Relaxed point defects in Nb10C7 (C2/m)

Each is one defect in a periodic cell, named by the atoms that it adds and removes. Nearby atoms may have rearranged, and its site needn't be the most stable one. Unless it was free, the lattice is the bulk crystal's, which may come from another functional.

One interstitial C atom (C29Nb40), relaxed in r2SCAN with the lattice free:
69
Lattice="-4.5689 7.8477 5.161 4.5689 7.8477 -5.161 -1.7996 0 -10.3306" pbc="T T T"
C 1.834 6.256 -12.924
C 1.837 9.435 -12.927
Nb 0.068 3.078 -11.736
Nb 0.036 12.633 -11.713
Nb -0.017 6.232 -11.591
Nb 2.626 7.844 -11.554
Nb -0.012 9.402 -11.614
C 0.911 7.846 -10.336
Nb -0.908 1.627 -9.11
Nb 1.818 6.231 -9.116
Nb -0.809 7.851 -9.118
Nb 1.82 9.45 -9.094
Nb -0.916 14.046 -9.125
Nb -0.983 4.771 -8.964
Nb -1.034 10.966 -8.995
C -0.006 3.125 -7.764
C -2.726 4.705 -7.769
C -0.004 6.264 -7.769
C 0.01 9.422 -7.762
C -2.746 10.978 -7.758
C 0.003 12.571 -7.752
Nb -1.763 3.067 -6.569
Nb 0.947 4.782 -6.584
Nb 0.965 10.91 -6.571
Nb -1.757 12.624 -6.548
Nb -1.848 6.236 -6.43
Nb 0.792 7.844 -6.39
Nb -4.656 7.861 -6.406
Nb -1.842 9.452 -6.436
C -0.924 1.572 -5.18
C -3.649 6.266 -5.182
C 1.802 6.266 -5.177
C -0.924 7.846 -5.18
C 4.545 7.848 -5.175
C -3.658 9.431 -5.177
C 1.81 9.431 -5.182
C -0.924 14.119 -5.18
Nb -2.64 7.844 -3.97
Nb 2.809 7.861 -3.953
Nb 0.001 6.236 -3.93
Nb -0.005 9.452 -3.923
Nb -0.085 3.067 -3.79
Nb -2.795 4.782 -3.776
Nb -2.812 10.91 -3.789
Nb 2.654 10.925 -3.784
Nb -0.091 12.624 -3.811
C -1.842 3.125 -2.595
C 0.878 4.705 -2.59
C -1.844 6.264 -2.59
C -1.858 9.422 -2.597
C 0.898 10.978 -2.601
C -1.85 12.571 -2.607
Nb -0.864 4.771 -1.395
Nb -0.814 10.966 -1.364
Nb -3.667 9.45 -1.265
Nb -0.939 1.627 -1.249
Nb -3.665 6.231 -1.243
Nb -1.039 7.851 -1.241
Nb -0.932 14.046 -1.234
C -0.024 6.266 -0.014
C -2.758 7.846 -0.023
C -0.024 9.403 -0.014
C -0.024 12.557 -0.014
Nb -1.83 6.232 1.231
Nb -4.473 7.844 1.195
Nb -1.836 9.402 1.255
Nb -1.884 12.633 1.354
C -3.682 6.256 2.564
C -3.684 9.435 2.568
